Relaxed structures: Pnma CaZrO3(010) on P-62m SrP(10-10)

3 cells of CaZrO3(010) on 2 of SrP(10-10), with [100] along [0001]; the film is strained by +4.5% and −3.6% in the plane and +0.0% along its normal. The learned potential PET-MAD placed the film on the substrate, for up to three pairs of terminations. DFT then relaxed up to 6 Å on each side of the interface, with the rest of the substrate held and the rest of the film rigid, and the same atoms of each slab alone.

The interface (30 Ca, 90 O, 48 P, 48 Sr and 30 Zr atoms), relaxed in r2SCAN+rVV10:
246
Lattice="6.0269 0 0 0 16.1094 0 0 0 60.48" pbc="T T F"
Sr 3.014 5.834 7.144
Sr 3.014 13.889 7.144
P 1.116 8.027 7.336
P 4.909 8.034 7.335
P 1.116 16.081 7.336
P 4.909 16.089 7.335
Sr 0.001 2.644 7.431
Sr 0.001 10.699 7.431
Sr 3.013 1.116 9.536
P 1.879 4.026 9.46
P 4.147 4.023 9.459
Sr 3.013 9.171 9.536
P 1.879 12.08 9.46
P 4.147 12.077 9.459
Sr 6.025 6.464 9.614
Sr 6.025 14.519 9.614
Sr 0 2.801 11.678
Sr 0 10.855 11.678
P 1.154 0 11.879
P 4.873 0 11.879
P 1.154 8.055 11.879
P 4.873 8.055 11.879
Sr 3.013 5.479 12.068
Sr 3.013 13.534 12.068
Sr 3.013 1.452 14.014
Sr 3.013 9.507 14.014
P 1.154 4.027 14.204
P 4.873 4.027 14.204
P 1.154 12.082 14.204
P 4.873 12.082 14.204
Sr 0 6.828 14.404
Sr 0 14.883 14.404
P 1.892 0 16.529
P 4.135 0 16.529
Sr 0 2.453 16.529
Sr 3.013 5.151 16.529
P 1.892 8.055 16.529
P 4.135 8.055 16.529
Sr 0 10.508 16.529
Sr 3.013 13.205 16.529
Sr 0 6.828 18.654
Sr 0 14.883 18.654
P 1.154 4.027 18.854
P 4.873 4.027 18.854
P 1.154 12.082 18.854
P 4.873 12.082 18.854
Sr 3.013 1.452 19.044
Sr 3.013 9.507 19.044
Sr 3.013 5.479 20.99
Sr 3.013 13.534 20.99
P 1.154 0 21.179
P 4.873 0 21.179
P 1.154 8.055 21.179
P 4.873 8.055 21.179
Sr 0 2.801 21.38
Sr 0 10.855 21.38
Sr 3.013 1.123 23.505
P 1.892 4.027 23.505
P 4.135 4.027 23.505
Sr 0 6.481 23.505
Sr 3.013 9.178 23.505
P 1.892 12.082 23.505
P 4.135 12.082 23.505
Sr 0 14.535 23.505
Sr 0 2.801 25.629
Sr 0 10.855 25.629
P 1.154 0 25.83
P 4.873 0 25.83
P 1.154 8.055 25.83
P 4.873 8.055 25.83
Sr 3.013 5.479 26.02
Sr 3.013 13.534 26.02
Sr 3.013 1.452 27.965
Sr 3.013 9.507 27.965
P 1.154 4.027 28.155
P 4.873 4.027 28.155
P 1.154 12.082 28.155
P 4.873 12.082 28.155
Sr 0.081 6.801 28.45
Sr 5.999 14.842 28.368
Sr 5.932 2.286 30.221
P 3.929 15.917 30.189
Sr 0.063 10.464 30.39
P 2.074 8.061 30.539
Sr 2.881 13.135 30.537
P 4.327 8 30.65
Sr 3.221 5.126 30.741
P 1.789 16.076 30.794
P 0.293 4.532 32.551
P 4.938 12.295 32.637
Sr 5.503 15.172 32.557
P 4.796 2.844 32.768
Sr 3.411 9.842 32.883
P 1.067 11.724 32.869
Sr 0.492 7.56 33.118
Sr 1.863 2.085 33.198
O 5.23 9.134 34.594
O 2.242 8.657 34.675
O 5.402 14.639 34.979
O 2.307 3.273 35.204
Zr 4.208 12.953 35.243
O 2.419 13.973 35.21
Zr 1.06 10.331 35.297
Zr 1.122 4.855 35.383
Zr 4.313 2.349 35.45
O 5.302 4.008 35.524
Zr 4.056 7.723 35.536
O 2.822 0.684 35.641
Zr 1.214 15.473 35.587
O 5.801 6.643 35.722
O 5.918 1.106 35.838
O 2.735 6.147 35.795
O 2.83 11.289 35.794
O 5.794 11.8 35.962
Ca 4.461 15.716 37.227
Ca 1.531 2.19 37.287
O 0.822 9.685 37.32
Ca 1.58 12.762 37.331
O 3.859 2.771 37.435
O 0.976 4.462 37.416
Ca 4.489 5.006 37.393
Ca 1.373 7.46 37.361
O 3.819 8.313 37.38
Ca 4.489 10.539 37.43
O 3.972 13.463 37.37
O 0.867 14.979 37.439
O 2.924 0.554 38.881
O 5.958 1.206 38.905
O 2.91 5.994 38.935
O 5.883 6.576 38.915
O 2.893 11.345 38.94
O 5.949 11.941 38.96
Zr 4.128 2.2 39.383
Zr 1.107 4.912 39.4
Zr 4.102 7.612 39.421
Zr 1.099 10.29 39.372
Zr 4.136 13.018 39.387
Zr 1.107 15.682 39.418
O 5.338 3.879 39.831
O 5.332 9.257 39.849
O 2.333 3.278 39.863
O 2.32 8.648 39.867
O 2.356 14.043 39.874
O 5.354 14.638 39.88
O 1.361 0.136 41.386
O 4.39 1.657 41.386
Ca 0.731 2.336 41.387
Ca 3.737 4.827 41.385
O 1.361 5.506 41.386
O 4.39 7.026 41.386
Ca 0.731 7.705 41.387
Ca 3.737 10.197 41.385
O 1.361 10.876 41.386
O 4.39 12.396 41.386
Ca 0.731 13.075 41.387
Ca 3.737 15.567 41.385
O 2.319 3.278 42.928
O 5.333 3.893 42.932
O 2.319 8.648 42.928
O 5.333 9.262 42.932
O 2.319 14.018 42.928
O 5.333 14.632 42.932
Zr 4.12 2.245 43.386
Zr 1.11 4.93 43.387
Zr 4.12 7.615 43.386
Zr 1.11 10.3 43.387
Zr 4.12 12.985 43.386
Zr 1.11 15.67 43.387
O 2.911 0.595 43.84
O 5.924 1.21 43.844
O 2.911 5.965 43.84
O 5.924 6.58 43.844
O 2.911 11.335 43.84
O 5.924 11.95 43.844
Ca 1.484 2.154 45.386
O 3.854 2.832 45.386
O 0.86 4.354 45.386
Ca 4.508 5.03 45.384
Ca 1.484 7.524 45.386
O 3.854 8.201 45.386
O 0.86 9.724 45.386
Ca 4.508 10.4 45.384
Ca 1.484 12.894 45.386
O 3.854 13.571 45.386
O 0.86 15.094 45.386
Ca 4.508 15.77 45.384
O 2.912 0.595 46.931
O 5.924 1.209 46.928
O 2.912 5.965 46.931
O 5.924 6.579 46.928
O 2.912 11.334 46.931
O 5.924 11.949 46.928
Zr 4.122 2.243 47.386
Zr 1.108 4.93 47.386
Zr 4.122 7.612 47.386
Zr 1.108 10.3 47.386
Zr 4.122 12.982 47.386
Zr 1.108 15.669 47.386
O 2.322 3.279 47.844
O 5.334 3.892 47.841
O 2.322 8.649 47.844
O 5.334 9.262 47.841
O 2.322 14.019 47.844
O 5.334 14.632 47.841
O 1.371 0.146 49.368
O 4.386 1.659 49.368
Ca 0.71 2.337 49.363
Ca 3.724 4.838 49.36
O 1.371 5.516 49.368
O 4.386 7.029 49.368
Ca 0.71 7.707 49.363
Ca 3.724 10.208 49.36
O 1.371 10.886 49.368
O 4.386 12.399 49.368
Ca 0.71 13.076 49.363
Ca 3.724 15.578 49.36
O 2.243 3.226 50.963
O 5.255 3.949 50.962
O 2.243 8.596 50.963
O 5.255 9.319 50.962
O 2.243 13.965 50.963
O 5.255 14.689 50.962
Zr 4.143 2.232 51.408
Zr 1.131 4.944 51.408
Zr 4.143 7.601 51.408
Zr 1.131 10.314 51.408
Zr 4.143 12.971 51.408
Zr 1.131 15.684 51.408
O 2.931 0.553 51.846
O 5.945 1.253 51.848
O 2.931 5.923 51.846
O 5.945 6.623 51.848
O 2.931 11.292 51.846
O 5.945 11.993 51.848
Ca 1.577 2.323 53.155
Ca 4.592 4.852 53.151
Ca 1.577 7.693 53.155
Ca 4.592 10.222 53.151
Ca 1.577 13.063 53.155
Ca 4.592 15.592 53.151
O 3.799 2.791 53.327
O 0.788 4.385 53.327
O 3.799 8.161 53.327
O 0.788 9.754 53.327
O 3.799 13.53 53.327
O 0.788 15.124 53.327

The strained slab of Pnma CaZrO3(010) alone (30 Ca, 90 O and 30 Zr atoms), relaxed in r2SCAN+rVV10:
150
Lattice="6.0269 0 0 0 16.1094 0 0 0 32" pbc="T T F"
O 2.338 3.277 6.85
O 5.352 3.885 6.849
O 5.352 9.256 6.849
O 2.338 14.017 6.848
O 5.352 14.626 6.849
O 2.338 8.647 6.851
Zr 4.161 2.366 7.295
Zr 1.147 4.798 7.294
Zr 4.161 7.736 7.295
Zr 1.147 10.169 7.294
Zr 4.161 13.106 7.295
Zr 1.147 15.538 7.294
O 2.787 0.685 7.674
O 5.801 1.109 7.673
O 2.787 6.055 7.674
O 5.801 6.479 7.673
O 2.787 11.425 7.674
O 5.801 11.849 7.673
Ca 1.464 2.069 9.101
Ca 4.476 5.096 9.102
Ca 1.463 7.439 9.1
Ca 4.476 10.466 9.101
Ca 1.464 12.809 9.102
Ca 4.476 15.836 9.103
O 3.909 2.85 9.209
O 0.896 4.314 9.209
O 3.91 8.22 9.209
O 0.896 9.685 9.209
O 3.909 13.59 9.209
O 0.896 15.054 9.209
O 2.917 0.606 10.741
O 5.93 1.19 10.735
O 2.917 5.976 10.741
O 5.931 6.56 10.735
O 2.917 11.346 10.74
O 5.93 11.93 10.735
Zr 4.125 2.241 11.223
Zr 1.109 4.926 11.221
Zr 4.125 7.61 11.223
Zr 1.109 10.295 11.221
Zr 4.125 12.98 11.223
Zr 1.109 15.665 11.221
O 2.365 3.3 11.7
O 5.376 3.869 11.697
O 2.365 8.67 11.7
O 5.376 9.238 11.698
O 2.364 14.04 11.7
O 5.376 14.608 11.697
O 1.373 0.139 13.203
O 4.402 1.659 13.203
Ca 0.744 2.338 13.204
Ca 3.75 4.83 13.201
O 1.373 5.508 13.203
O 4.402 7.029 13.203
Ca 0.744 7.708 13.204
Ca 3.75 10.199 13.201
O 1.373 10.878 13.203
O 4.402 12.399 13.203
Ca 0.744 13.078 13.204
Ca 3.75 15.569 13.201
O 2.332 3.28 14.745
O 5.346 3.895 14.749
O 2.332 8.65 14.745
O 5.346 9.265 14.749
O 2.332 14.02 14.745
O 5.346 14.635 14.749
Zr 4.133 2.248 15.203
Zr 1.122 4.933 15.203
Zr 4.133 7.617 15.203
Zr 1.122 10.303 15.203
Zr 4.133 12.987 15.203
Zr 1.122 15.672 15.203
O 2.924 0.598 15.657
O 5.936 1.213 15.661
O 2.924 5.968 15.657
O 5.936 6.583 15.661
O 2.924 11.337 15.657
O 5.936 11.953 15.661
Ca 1.496 2.157 17.203
O 3.866 2.834 17.203
O 0.872 4.357 17.203
Ca 4.52 5.032 17.201
Ca 1.496 7.527 17.203
O 3.866 8.204 17.203
O 0.872 9.727 17.203
Ca 4.52 10.402 17.201
Ca 1.496 12.896 17.203
O 3.866 13.574 17.203
O 0.872 15.097 17.203
Ca 4.52 15.772 17.201
O 2.925 0.597 18.748
O 5.937 1.212 18.745
O 2.925 5.967 18.748
O 5.937 6.582 18.745
O 2.925 11.337 18.748
O 5.937 11.951 18.745
Zr 4.134 2.245 19.203
Zr 1.12 4.932 19.203
Zr 4.134 7.615 19.203
Zr 1.12 10.302 19.203
Zr 4.134 12.985 19.203
Zr 1.12 15.672 19.203
O 2.334 3.282 19.661
O 5.346 3.895 19.658
O 2.334 8.652 19.661
O 5.346 9.265 19.658
O 2.334 14.021 19.661
O 5.346 14.635 19.658
O 1.383 0.149 21.185
O 4.398 1.661 21.185
Ca 0.722 2.339 21.18
Ca 3.736 4.841 21.177
O 1.383 5.519 21.185
O 4.398 7.031 21.185
Ca 0.722 7.709 21.18
Ca 3.736 10.21 21.177
O 1.383 10.889 21.185
O 4.398 12.401 21.185
Ca 0.722 13.079 21.18
Ca 3.736 15.58 21.177
O 2.255 3.228 22.779
O 5.268 3.952 22.779
O 2.255 8.598 22.779
O 5.268 9.322 22.779
O 2.255 13.968 22.779
O 5.268 14.691 22.779
Zr 4.155 2.234 23.225
Zr 1.144 4.947 23.224
Zr 4.155 7.604 23.225
Zr 1.144 10.316 23.224
Zr 4.155 12.974 23.225
Zr 1.144 15.686 23.224
O 2.943 0.555 23.663
O 5.957 1.256 23.665
O 2.943 5.925 23.663
O 5.957 6.625 23.665
O 2.943 11.295 23.663
O 5.957 11.995 23.665
Ca 1.589 2.326 24.972
Ca 4.604 4.855 24.968
Ca 1.589 7.695 24.972
Ca 4.604 10.224 24.968
Ca 1.589 13.065 24.972
Ca 4.604 15.594 24.968
O 3.812 2.793 25.143
O 0.8 4.387 25.144
O 3.812 8.163 25.143
O 0.8 9.757 25.144
O 3.812 13.533 25.143
O 0.8 15.127 25.144

The interface (30 Ca, 90 O, 48 P, 48 Sr and 30 Zr atoms), relaxed in r2SCAN+rVV10:
246
Lattice="6.0269 0 0 0 16.1094 0 0 0 60.48" pbc="T T F"
Sr 3.014 5.834 7.105
Sr 3.014 13.889 7.105
P 1.116 8.027 7.296
P 4.909 8.034 7.295
P 1.116 16.081 7.296
P 4.909 16.089 7.295
Sr 0.001 2.644 7.392
Sr 0.001 10.699 7.392
P 1.879 4.026 9.421
P 4.147 4.023 9.419
P 1.879 12.08 9.421
P 4.147 12.077 9.419
Sr 3.013 1.116 9.497
Sr 3.013 9.171 9.497
Sr 6.025 6.464 9.575
Sr 6.025 14.519 9.575
Sr 0 2.801 11.639
Sr 0 10.855 11.639
P 1.154 0 11.839
P 4.873 0 11.839
P 1.154 8.055 11.839
P 4.873 8.055 11.839
Sr 3.013 5.479 12.029
Sr 3.013 13.534 12.029
Sr 3.013 1.452 13.975
Sr 3.013 9.507 13.975
P 1.154 4.027 14.164
P 4.873 4.027 14.164
P 1.154 12.082 14.164
P 4.873 12.082 14.164
Sr 0 6.828 14.365
Sr 0 14.883 14.365
P 1.892 0 16.49
P 4.135 0 16.49
Sr 0 2.453 16.49
Sr 3.013 5.151 16.49
P 1.892 8.055 16.49
P 4.135 8.055 16.49
Sr 0 10.508 16.49
Sr 3.013 13.205 16.49
Sr 0 6.828 18.614
Sr 0 14.883 18.614
P 1.154 4.027 18.815
P 4.873 4.027 18.815
P 1.154 12.082 18.815
P 4.873 12.082 18.815
Sr 3.013 1.452 19.005
Sr 3.013 9.507 19.005
Sr 3.013 5.479 20.95
Sr 3.013 13.534 20.95
P 1.154 0 21.14
P 4.873 0 21.14
P 1.154 8.055 21.14
P 4.873 8.055 21.14
Sr 0 2.801 21.341
Sr 0 10.855 21.341
Sr 3.013 1.123 23.465
P 1.892 4.027 23.465
P 4.135 4.027 23.465
Sr 0 6.481 23.465
Sr 3.013 9.178 23.465
P 1.892 12.082 23.465
P 4.135 12.082 23.465
Sr 0 14.535 23.465
Sr 0 2.801 25.59
Sr 0 10.855 25.59
P 1.154 0 25.79
P 4.873 0 25.79
P 1.154 8.055 25.79
P 4.873 8.055 25.79
Sr 3.013 5.479 25.98
Sr 3.013 13.534 25.98
Sr 3.013 1.452 27.926
Sr 3.013 9.507 27.926
P 1.154 4.027 28.116
P 4.873 4.027 28.116
P 1.154 12.082 28.116
P 4.873 12.082 28.116
Sr 0.063 14.838 28.282
Sr 5.953 6.831 28.446
Sr 0.07 2.344 30.255
P 2.04 16.083 30.321
Sr 3.133 13.246 30.414
P 4.274 16.05 30.377
Sr 5.866 10.524 30.491
Sr 2.873 5.105 30.565
P 3.87 8.139 30.688
P 1.61 7.97 30.884
P 1.119 12.416 32.334
P 4.959 3.93 32.465
Sr 0.256 15.108 32.519
Sr 3.256 1.585 32.639
P 1.106 3.465 32.776
P 4.976 12.313 32.926
Sr 5.492 6.693 32.972
Sr 2.541 10.059 33.087
O 0.377 15.614 34.937
O 3.393 0.95 34.974
O 3.783 6.938 35.011
O 0.799 9.689 35.06
Ca 1.004 12.222 35.139
Ca 1.063 1.674 35.191
Ca 4.142 4.473 35.163
O 0.322 5.411 35.239
Ca 4.154 14.937 35.196
O 3.206 11.335 35.294
Ca 1.507 7.246 35.447
Ca 4.544 9.559 35.446
O 5.483 2.781 36.4
O 2.492 3.286 36.421
O 2.486 13.937 36.419
O 5.481 13.415 36.503
Zr 3.755 1.646 36.893
Zr 0.771 4.419 36.922
O 5.824 7.971 36.899
O 2.834 8.75 36.885
Zr 0.752 15.034 36.915
Zr 3.721 12.293 36.973
Zr 4.011 7.012 37.126
Zr 1.003 9.703 37.156
O 1.884 0.629 37.372
O 2.116 5.982 37.406
O 5.135 10.741 37.385
O 4.921 16.08 37.362
O 4.956 5.275 37.602
O 1.941 11.416 37.703
Ca 0.398 1.544 39.014
O 4.021 2.157 38.973
O 1.037 3.777 38.997
O 4.041 12.939 39.021
O 1.02 14.53 38.98
Ca 3.417 15.17 39.022
Ca 3.394 4.38 39.064
Ca 0.463 6.896 39.087
O 4.14 7.609 39.098
O 1.137 9.054 39.105
Ca 3.479 9.773 39.101
Ca 0.357 12.329 39.082
O 2.019 0.596 40.573
O 5.032 5.352 40.569
O 2.019 5.966 40.573
O 5.032 10.721 40.569
O 2.019 11.336 40.573
O 5.032 16.091 40.569
Zr 3.822 1.634 41.027
Zr 0.806 4.319 41.027
Zr 3.822 7.004 41.027
Zr 0.806 9.688 41.027
Zr 3.822 12.374 41.027
Zr 0.806 15.058 41.027
O 5.624 2.669 41.481
O 2.61 3.284 41.485
O 5.624 8.039 41.481
O 2.61 8.654 41.485
O 5.624 13.408 41.481
O 2.61 14.024 41.485
O 3.572 1.058 43.027
Ca 1.193 1.734 43.025
Ca 4.196 4.228 43.027
O 0.539 4.905 43.027
O 3.572 6.428 43.027
Ca 1.193 7.103 43.025
Ca 4.196 9.598 43.027
O 0.539 10.275 43.027
O 3.572 11.798 43.027
Ca 1.193 12.473 43.025
Ca 4.196 14.967 43.027
O 0.539 15.645 43.027
O 5.625 2.668 44.572
O 2.61 3.283 44.569
O 5.625 8.038 44.572
O 2.61 8.653 44.569
O 5.625 13.408 44.572
O 2.61 14.022 44.569
Zr 3.82 1.633 45.026
Zr 0.807 4.316 45.027
Zr 3.82 7.003 45.026
Zr 0.807 9.686 45.027
Zr 3.82 12.373 45.026
Zr 0.807 15.056 45.027
O 2.02 0.596 45.482
O 5.034 5.353 45.485
O 2.02 5.966 45.482
O 5.034 10.723 45.485
O 2.02 11.336 45.482
O 5.034 16.092 45.485
Ca 0.423 1.531 47.025
O 4.073 2.21 47.026
O 1.075 3.73 47.027
Ca 3.444 4.409 47.027
Ca 0.423 6.901 47.025
O 4.073 7.58 47.026
O 1.075 9.1 47.027
Ca 3.444 9.779 47.027
Ca 0.423 12.27 47.025
O 4.073 12.949 47.026
O 1.075 14.47 47.027
Ca 3.444 15.149 47.027
O 2.019 0.596 48.573
O 5.032 5.352 48.569
O 2.019 5.966 48.573
O 5.032 10.721 48.569
O 2.019 11.336 48.573
O 5.032 16.091 48.569
Zr 3.803 1.633 49.016
Zr 0.791 4.312 49.014
Zr 3.803 7.002 49.016
Zr 0.791 9.682 49.014
Zr 3.803 12.372 49.016
Zr 0.791 15.052 49.014
O 5.607 2.676 49.492
O 2.595 3.271 49.497
O 5.607 8.046 49.492
O 2.595 8.641 49.497
O 5.607 13.415 49.492
O 2.595 14.011 49.497
O 3.578 1.022 51.024
O 0.563 4.922 51.024
O 3.578 6.392 51.024
O 0.563 10.292 51.024
O 3.578 11.762 51.024
O 0.563 15.662 51.024
Ca 1.148 1.79 51.12
Ca 4.162 4.156 51.123
Ca 1.148 7.159 51.12
Ca 4.162 9.526 51.123
Ca 1.148 12.529 51.12
Ca 4.162 14.895 51.123
O 5.483 2.75 52.561
O 2.469 3.19 52.561
O 5.483 8.12 52.561
O 2.469 8.559 52.561
O 5.483 13.49 52.561
O 2.469 13.929 52.561
Zr 3.842 1.503 52.94
Zr 0.829 4.439 52.939
Zr 3.842 6.873 52.94
Zr 0.829 9.809 52.939
Zr 3.842 12.243 52.94
Zr 0.829 15.179 52.939
O 2.008 0.599 53.373
O 5.02 5.341 53.372
O 2.008 5.969 53.373
O 5.02 10.711 53.372
O 2.008 11.339 53.373
O 5.02 16.081 53.372

The strained slab of Pnma CaZrO3(010) alone (30 Ca, 90 O and 30 Zr atoms), relaxed in r2SCAN+rVV10:
150
Lattice="6.0269 0 0 0 16.1094 0 0 0 32" pbc="T T F"
O 3.503 1.077 6.859
O 0.49 4.866 6.86
O 3.503 6.446 6.86
O 0.489 10.234 6.859
O 3.502 11.813 6.86
O 0.489 15.607 6.859
Ca 1.286 1.554 7.032
Ca 4.299 4.389 7.031
Ca 1.286 6.923 7.033
Ca 4.299 9.757 7.031
Ca 1.286 12.29 7.031
Ca 4.299 15.13 7.03
O 5.654 2.62 8.333
O 2.64 3.322 8.333
O 5.654 7.989 8.334
O 2.639 8.69 8.333
O 5.652 13.36 8.33
O 2.639 14.06 8.33
Zr 3.854 1.641 8.776
Zr 0.84 4.301 8.776
Zr 3.853 7.01 8.776
Zr 0.839 9.671 8.775
Zr 3.854 12.38 8.774
Zr 0.84 15.041 8.774
O 1.946 0.648 9.223
O 4.959 5.292 9.224
O 1.946 6.019 9.225
O 4.959 10.662 9.223
O 1.945 11.389 9.223
O 4.959 16.032 9.223
Ca 0.415 1.532 10.826
O 4.083 2.213 10.809
O 1.07 3.727 10.809
Ca 3.428 4.407 10.825
Ca 0.415 6.903 10.826
O 4.083 7.584 10.809
O 1.07 9.097 10.809
Ca 3.428 9.778 10.825
Ca 0.415 12.272 10.827
O 4.082 12.953 10.808
O 1.07 14.467 10.808
Ca 3.428 15.148 10.825
O 2.024 0.59 12.344
O 5.037 5.346 12.34
O 2.024 5.96 12.344
O 5.037 10.715 12.34
O 2.024 11.33 12.344
O 5.037 16.085 12.34
Zr 3.827 1.628 12.798
Zr 0.811 4.312 12.797
Zr 3.827 6.998 12.798
Zr 0.811 9.682 12.797
Zr 3.827 12.368 12.798
Zr 0.811 15.052 12.797
O 5.629 2.663 13.252
O 2.615 3.278 13.256
O 5.629 8.033 13.252
O 2.615 8.648 13.256
O 5.629 13.402 13.252
O 2.615 14.018 13.256
O 3.577 1.052 14.797
Ca 1.198 1.728 14.796
Ca 4.201 4.222 14.798
O 0.544 4.899 14.797
O 3.577 6.422 14.797
Ca 1.198 7.097 14.796
Ca 4.201 9.592 14.798
O 0.544 10.269 14.797
O 3.577 11.792 14.797
Ca 1.198 12.467 14.796
Ca 4.201 14.961 14.798
O 0.544 15.639 14.797
O 5.63 2.662 16.343
O 2.615 3.277 16.34
O 5.63 8.032 16.343
O 2.615 8.647 16.34
O 5.63 13.402 16.343
O 2.615 14.016 16.34
Zr 3.825 1.627 16.797
Zr 0.812 4.31 16.798
Zr 3.825 6.997 16.797
Zr 0.812 9.68 16.798
Zr 3.825 12.367 16.797
Zr 0.812 15.05 16.798
O 2.025 0.59 17.253
O 5.039 5.347 17.256
O 2.025 5.96 17.253
O 5.039 10.717 17.256
O 2.025 11.33 17.253
O 5.039 16.086 17.256
Ca 0.428 1.525 18.796
O 4.078 2.204 18.797
O 1.08 3.724 18.797
Ca 3.449 4.403 18.798
Ca 0.428 6.894 18.796
O 4.078 7.574 18.797
O 1.08 9.094 18.797
Ca 3.449 9.773 18.798
Ca 0.428 12.264 18.796
O 4.078 12.943 18.797
O 1.08 14.464 18.797
Ca 3.449 15.143 18.798
O 2.024 0.59 20.343
O 5.037 5.346 20.34
O 2.024 5.96 20.343
O 5.037 10.715 20.34
O 2.024 11.33 20.343
O 5.037 16.085 20.34
Zr 3.808 1.627 20.787
Zr 0.796 4.306 20.785
Zr 3.808 6.996 20.787
Zr 0.796 9.676 20.785
Zr 3.808 12.366 20.787
Zr 0.796 15.046 20.785
O 5.612 2.67 21.262
O 2.6 3.265 21.268
O 5.612 8.04 21.262
O 2.6 8.635 21.268
O 5.612 13.409 21.262
O 2.6 14.005 21.268
O 3.583 1.016 22.795
O 0.568 4.916 22.794
O 3.583 6.386 22.795
O 0.568 10.286 22.794
O 3.583 11.756 22.795
O 0.568 15.656 22.794
Ca 1.153 1.784 22.891
Ca 4.167 4.15 22.894
Ca 1.153 7.153 22.891
Ca 4.167 9.52 22.894
Ca 1.153 12.523 22.891
Ca 4.167 14.889 22.894
O 5.488 2.744 24.331
O 2.474 3.183 24.332
O 5.488 8.114 24.331
O 2.474 8.553 24.332
O 5.488 13.484 24.331
O 2.474 13.923 24.332
Zr 3.847 1.497 24.71
Zr 0.834 4.433 24.71
Zr 3.847 6.867 24.71
Zr 0.834 9.803 24.71
Zr 3.847 12.237 24.71
Zr 0.834 15.173 24.71
O 2.013 0.593 25.143
O 5.025 5.335 25.143
O 2.013 5.963 25.143
O 5.025 10.705 25.143
O 2.013 11.333 25.143
O 5.025 16.075 25.143
